Relaxed structures: Ta5AlSi2

In Ta5AlSi2, one Al atom in 4 was replaced by In, Sn or Pb. All runs used one cell of 32 atoms, in which the atoms and the lattice relaxed.

Ta5AlSi2 (Fmmm), relaxed in r2SCAN:
{"group": "Fmmm", "cell": {"a": 9.332, "b": 9.335, "c": 11.903}, "sites": [["Al", "8f", 0.25, 0.25, 0.25], ["Si", "8g", 0.1292, 0, 0], ["Si", "8h", 0, 0.1292, 0.5], ["Ta", "8e", 0.25, 0.25, 0], ["Ta", "16m", 0, 0.1647, 0.1482], ["Ta", "16n", 0.1648, 0, 0.3518]]}

Ta5AlSi2 (Fmmm), relaxed in PBEsol:
{"group": "Fmmm", "cell": {"a": 9.296, "b": 9.301, "c": 11.849}, "sites": [["Al", "8f", 0.25, 0.25, 0.25], ["Si", "8g", 0.13, 0, 0], ["Si", "8h", 0, 0.13, 0.5], ["Ta", "8e", 0.25, 0.25, 0], ["Ta", "16m", 0, 0.1642, 0.1486], ["Ta", "16n", 0.1642, 0, 0.3514]]}

Ta5AlSi2 (Fmmm), relaxed in r2SCAN+SOC:
{"group": "Fmmm", "cell": {"a": 9.325, "b": 9.326, "c": 11.909}, "sites": [["Al", "8f", 0.25, 0.25, 0.25], ["Si", "8g", 0.1294, 0, 0], ["Si", "8h", 0, 0.1294, 0.5], ["Ta", "8e", 0.25, 0.25, 0], ["Ta", "16m", 0, 0.1645, 0.1482], ["Ta", "16n", 0.1647, 0, 0.3518]]}

Ta5AlSi2 (Fmmm), relaxed in HSE06:
{"group": "Fmmm", "cell": {"a": 9.319, "b": 9.32, "c": 11.907}, "sites": [["Al", "8f", 0.25, 0.25, 0.25], ["Si", "8g", 0.1294, 0, 0], ["Si", "8h", 0, 0.1294, 0.5], ["Ta", "8e", 0.25, 0.25, 0], ["Ta", "16m", 0, 0.1646, 0.1483], ["Ta", "16n", 0.1647, 0, 0.3517]]}

Ta5AlSi2 (Fmmm), relaxed in HISS:
{"group": "Fmmm", "cell": {"a": 9.287, "b": 9.288, "c": 11.879}, "sites": [["Al", "8f", 0.25, 0.25, 0.25], ["Si", "8g", 0.1291, 0, 0], ["Si", "8h", 0, 0.1291, 0.5], ["Ta", "8e", 0.25, 0.25, 0], ["Ta", "16m", 0, 0.1647, 0.1482], ["Ta", "16n", 0.1648, 0, 0.3518]]}

In substituting for Al in Ta5AlSi2 (Fmmm), 1 in 4, relaxed in r2SCAN:
{"group": "C222", "cell": {"a": 9.371, "b": 11.929, "c": 9.366}, "sites": [["Al", "2a", 0, 0, 0], ["Al", "2c", 0, 0.5, 0.5], ["Al", "2d", 0, 0, 0.5], ["In", "2b", 0, 0.5, 0], ["Si", "4k", 0.25, 0.25, 0.6192], ["Si", "4k", 0.25, 0.25, 0.8785], ["Si", "8l", 0.1204, 0.251, 0.2505], ["Ta", "4g", 0, 0.2492, 0], ["Ta", "4h", 0, 0.2496, 0.5], ["Ta", "8l", 0.0854, 0.1018, 0.7498], ["Ta", "8l", 0.0868, 0.3965, 0.7438], ["Ta", "8l", 0.2435, 0.1036, 0.0862], ["Ta", "8l", 0.2496, 0.1015, 0.4143]]}

In substituting for Al in Ta5AlSi2 (Fmmm), 1 in 4, relaxed in PBEsol:
{"group": "C222", "cell": {"a": 9.336, "b": 11.872, "c": 9.329}, "sites": [["Al", "2a", 0, 0, 0], ["Al", "2c", 0, 0.5, 0.5], ["Al", "2d", 0, 0, 0.5], ["In", "2b", 0, 0.5, 0], ["Si", "4k", 0.25, 0.25, 0.6184], ["Si", "4k", 0.25, 0.25, 0.8793], ["Si", "8l", 0.1196, 0.2511, 0.2505], ["Ta", "4g", 0, 0.2495, 0], ["Ta", "4h", 0, 0.2495, 0.5], ["Ta", "8l", 0.0859, 0.1014, 0.7499], ["Ta", "8l", 0.0874, 0.397, 0.7439], ["Ta", "8l", 0.2435, 0.1031, 0.0868], ["Ta", "8l", 0.2496, 0.1011, 0.4137]]}

In substituting for Al in Ta5AlSi2 (Fmmm), 1 in 4, relaxed in r2SCAN+SOC:
{"group": "C222", "cell": {"a": 9.363, "b": 11.935, "c": 9.36}, "sites": [["Al", "2a", 0, 0, 0], ["Al", "2c", 0, 0.5, 0.5], ["Al", "2d", 0, 0, 0.5], ["In", "2b", 0, 0.5, 0], ["Si", "4k", 0.25, 0.25, 0.6191], ["Si", "4k", 0.25, 0.25, 0.8787], ["Si", "8l", 0.1203, 0.251, 0.2505], ["Ta", "4g", 0, 0.2491, 0], ["Ta", "4h", 0, 0.2496, 0.5], ["Ta", "8l", 0.0856, 0.1017, 0.7498], ["Ta", "8l", 0.0869, 0.3965, 0.7438], ["Ta", "8l", 0.2436, 0.1036, 0.0863], ["Ta", "8l", 0.2496, 0.1015, 0.4143]]}

In substituting for Al in Ta5AlSi2 (Fmmm), 1 in 4, relaxed in HSE06:
{"group": "C222", "cell": {"a": 9.357, "b": 11.932, "c": 9.353}, "sites": [["Al", "2a", 0, 0, 0], ["Al", "2c", 0, 0.5, 0.5], ["Al", "2d", 0, 0, 0.5], ["In", "2b", 0, 0.5, 0], ["Si", "4k", 0.25, 0.25, 0.6191], ["Si", "4k", 0.25, 0.25, 0.8787], ["Si", "8l", 0.1202, 0.251, 0.2505], ["Ta", "4g", 0, 0.2492, 0], ["Ta", "4h", 0, 0.2496, 0.5], ["Ta", "8l", 0.0856, 0.1016, 0.7498], ["Ta", "8l", 0.0869, 0.3966, 0.7439], ["Ta", "8l", 0.2436, 0.1034, 0.0863], ["Ta", "8l", 0.2495, 0.1013, 0.4142]]}

In substituting for Al in Ta5AlSi2 (Fmmm), 1 in 4, relaxed in HISS:
{"group": "C222", "cell": {"a": 9.324, "b": 11.904, "c": 9.321}, "sites": [["Al", "2a", 0, 0, 0], ["Al", "2c", 0, 0.5, 0.5], ["Al", "2d", 0, 0, 0.5], ["In", "2b", 0, 0.5, 0], ["Si", "4k", 0.25, 0.25, 0.6194], ["Si", "4k", 0.25, 0.25, 0.8784], ["Si", "8l", 0.1205, 0.2509, 0.2505], ["Ta", "4g", 0, 0.2493, 0], ["Ta", "4h", 0, 0.2497, 0.5], ["Ta", "8l", 0.0855, 0.1017, 0.7498], ["Ta", "8l", 0.0868, 0.3966, 0.744], ["Ta", "8l", 0.2437, 0.1035, 0.0862], ["Ta", "8l", 0.2495, 0.1014, 0.4143]]}

Sn substituting for Al in Ta5AlSi2 (Fmmm), 1 in 4, relaxed in r2SCAN:
{"group": "C222", "cell": {"a": 9.364, "b": 11.939, "c": 9.363}, "sites": [["Al", "2a", 0, 0, 0], ["Al", "2c", 0, 0.5, 0.5], ["Al", "2d", 0, 0, 0.5], ["Si", "4k", 0.25, 0.25, 0.6187], ["Si", "4k", 0.25, 0.25, 0.8783], ["Si", "8l", 0.1205, 0.2507, 0.2508], ["Sn", "2b", 0, 0.5, 0], ["Ta", "4g", 0, 0.2486, 0], ["Ta", "4h", 0, 0.2495, 0.5], ["Ta", "8l", 0.0859, 0.1017, 0.7496], ["Ta", "8l", 0.0869, 0.3961, 0.744], ["Ta", "8l", 0.2437, 0.1038, 0.086], ["Ta", "8l", 0.2494, 0.1015, 0.4145]]}

Sn substituting for Al in Ta5AlSi2 (Fmmm), 1 in 4, relaxed in PBEsol:
{"group": "C222", "cell": {"a": 9.328, "b": 11.887, "c": 9.326}, "sites": [["Al", "2a", 0, 0, 0], ["Al", "2c", 0, 0.5, 0.5], ["Al", "2d", 0, 0, 0.5], ["Si", "4k", 0.25, 0.25, 0.6179], ["Si", "4k", 0.25, 0.25, 0.8791], ["Si", "8l", 0.1196, 0.2508, 0.2508], ["Sn", "2b", 0, 0.5, 0], ["Ta", "4g", 0, 0.2486, 0], ["Ta", "4h", 0, 0.2496, 0.5], ["Ta", "8l", 0.0864, 0.1014, 0.7497], ["Ta", "8l", 0.0875, 0.3967, 0.744], ["Ta", "8l", 0.2438, 0.1034, 0.0866], ["Ta", "8l", 0.2495, 0.1011, 0.4139]]}

Sn substituting for Al in Ta5AlSi2 (Fmmm), 1 in 4, relaxed in r2SCAN+SOC:
{"group": "C222", "cell": {"a": 9.359, "b": 11.937, "c": 9.36}, "sites": [["Al", "2a", 0, 0, 0], ["Al", "2c", 0, 0.5, 0.5], ["Al", "2d", 0, 0, 0.5], ["Si", "4k", 0.25, 0.25, 0.6186], ["Si", "4k", 0.25, 0.25, 0.8784], ["Si", "8l", 0.1203, 0.2508, 0.2509], ["Sn", "2b", 0, 0.5, 0], ["Ta", "4g", 0, 0.2486, 0], ["Ta", "4h", 0, 0.2496, 0.5], ["Ta", "8l", 0.0859, 0.1018, 0.7496], ["Ta", "8l", 0.087, 0.3962, 0.744], ["Ta", "8l", 0.2438, 0.1039, 0.0862], ["Ta", "8l", 0.2495, 0.1015, 0.4143]]}

Sn substituting for Al in Ta5AlSi2 (Fmmm), 1 in 4, relaxed in HSE06:
{"group": "C222", "cell": {"a": 9.35, "b": 11.94, "c": 9.35}, "sites": [["Al", "2a", 0, 0, 0], ["Al", "2c", 0, 0.5, 0.5], ["Al", "2d", 0, 0, 0.5], ["Si", "4k", 0.25, 0.25, 0.6184], ["Si", "4k", 0.25, 0.25, 0.8786], ["Si", "8l", 0.1203, 0.2506, 0.2508], ["Sn", "2b", 0, 0.5, 0], ["Ta", "4g", 0, 0.2487, 0], ["Ta", "4h", 0, 0.2496, 0.5], ["Ta", "8l", 0.0861, 0.1016, 0.7496], ["Ta", "8l", 0.0869, 0.3962, 0.7441], ["Ta", "8l", 0.2438, 0.1036, 0.0859], ["Ta", "8l", 0.2494, 0.1013, 0.4145]]}

Sn substituting for Al in Ta5AlSi2 (Fmmm), 1 in 4, relaxed in HISS:
{"group": "C222", "cell": {"a": 9.317, "b": 11.909, "c": 9.318}, "sites": [["Al", "2a", 0, 0, 0], ["Al", "2c", 0, 0.5, 0.5], ["Al", "2d", 0, 0, 0.5], ["Si", "4k", 0.25, 0.25, 0.6188], ["Si", "4k", 0.25, 0.25, 0.8783], ["Si", "8l", 0.1207, 0.2506, 0.2508], ["Sn", "2b", 0, 0.5, 0], ["Ta", "4g", 0, 0.249, 0], ["Ta", "4h", 0, 0.2495, 0.5], ["Ta", "8l", 0.086, 0.1017, 0.7496], ["Ta", "8l", 0.0867, 0.3961, 0.7442], ["Ta", "8l", 0.244, 0.1038, 0.0857], ["Ta", "8l", 0.2494, 0.1015, 0.4147]]}

Pb substituting for Al in Ta5AlSi2 (Fmmm), 1 in 4, relaxed in r2SCAN:
{"group": "C222", "cell": {"a": 9.378, "b": 11.952, "c": 9.376}, "sites": [["Al", "2a", 0, 0, 0], ["Al", "2c", 0, 0.5, 0.5], ["Al", "2d", 0, 0, 0.5], ["Pb", "2b", 0, 0.5, 0], ["Si", "4k", 0.25, 0.25, 0.618], ["Si", "4k", 0.25, 0.25, 0.8781], ["Si", "8l", 0.1203, 0.2511, 0.251], ["Ta", "4g", 0, 0.248, 0], ["Ta", "4h", 0, 0.2494, 0.5], ["Ta", "8l", 0.086, 0.1016, 0.7495], ["Ta", "8l", 0.0875, 0.3955, 0.7416], ["Ta", "8l", 0.2412, 0.1045, 0.0864], ["Ta", "8l", 0.2492, 0.1014, 0.4143]]}

Pb substituting for Al in Ta5AlSi2 (Fmmm), 1 in 4, relaxed in PBEsol:
{"group": "C222", "cell": {"a": 9.343, "b": 11.9, "c": 9.338}, "sites": [["Al", "2a", 0, 0, 0], ["Al", "2c", 0, 0.5, 0.5], ["Al", "2d", 0, 0, 0.5], ["Pb", "2b", 0, 0.5, 0], ["Si", "4k", 0.25, 0.25, 0.6172], ["Si", "4k", 0.25, 0.25, 0.8789], ["Si", "8l", 0.1194, 0.2512, 0.251], ["Ta", "4g", 0, 0.248, 0], ["Ta", "4h", 0, 0.2494, 0.5], ["Ta", "8l", 0.0864, 0.1013, 0.7496], ["Ta", "8l", 0.0881, 0.3961, 0.7416], ["Ta", "8l", 0.2412, 0.104, 0.0871], ["Ta", "8l", 0.2493, 0.1009, 0.4137]]}

Pb substituting for Al in Ta5AlSi2 (Fmmm), 1 in 4, relaxed in r2SCAN+SOC:
{"group": "C222", "cell": {"a": 9.372, "b": 11.95, "c": 9.372}, "sites": [["Al", "2a", 0, 0, 0], ["Al", "2c", 0, 0.5, 0.5], ["Al", "2d", 0, 0, 0.5], ["Pb", "2b", 0, 0.5, 0], ["Si", "4k", 0.25, 0.25, 0.618], ["Si", "4k", 0.25, 0.25, 0.8783], ["Si", "8l", 0.1201, 0.2512, 0.251], ["Ta", "4g", 0, 0.248, 0], ["Ta", "4h", 0, 0.2494, 0.5], ["Ta", "8l", 0.086, 0.1017, 0.7495], ["Ta", "8l", 0.0876, 0.3956, 0.7417], ["Ta", "8l", 0.2413, 0.1045, 0.0867], ["Ta", "8l", 0.2493, 0.1014, 0.4141]]}

Pb substituting for Al in Ta5AlSi2 (Fmmm), 1 in 4, relaxed in HSE06:
{"group": "C222", "cell": {"a": 9.364, "b": 11.953, "c": 9.362}, "sites": [["Al", "2a", 0, 0, 0], ["Al", "2c", 0, 0.5, 0.5], ["Al", "2d", 0, 0, 0.5], ["Pb", "2b", 0, 0.5, 0], ["Si", "4k", 0.25, 0.25, 0.6178], ["Si", "4k", 0.25, 0.25, 0.8784], ["Si", "8l", 0.1202, 0.251, 0.251], ["Ta", "4g", 0, 0.2481, 0], ["Ta", "4h", 0, 0.2494, 0.5], ["Ta", "8l", 0.0862, 0.1014, 0.7495], ["Ta", "8l", 0.0875, 0.3956, 0.7418], ["Ta", "8l", 0.2414, 0.1042, 0.0864], ["Ta", "8l", 0.2492, 0.1012, 0.4143]]}

Pb substituting for Al in Ta5AlSi2 (Fmmm), 1 in 4, relaxed in HISS:
{"group": "C222", "cell": {"a": 9.331, "b": 11.922, "c": 9.33}, "sites": [["Al", "2a", 0, 0, 0], ["Al", "2c", 0, 0.5, 0.5], ["Al", "2d", 0, 0, 0.5], ["Pb", "2b", 0, 0.5, 0], ["Si", "4k", 0.25, 0.25, 0.6182], ["Si", "4k", 0.25, 0.25, 0.8782], ["Si", "8l", 0.1206, 0.251, 0.251], ["Ta", "4g", 0, 0.2484, 0], ["Ta", "4h", 0, 0.2494, 0.5], ["Ta", "8l", 0.0861, 0.1016, 0.7495], ["Ta", "8l", 0.0873, 0.3955, 0.742], ["Ta", "8l", 0.2416, 0.1043, 0.0861], ["Ta", "8l", 0.2492, 0.1013, 0.4145]]}
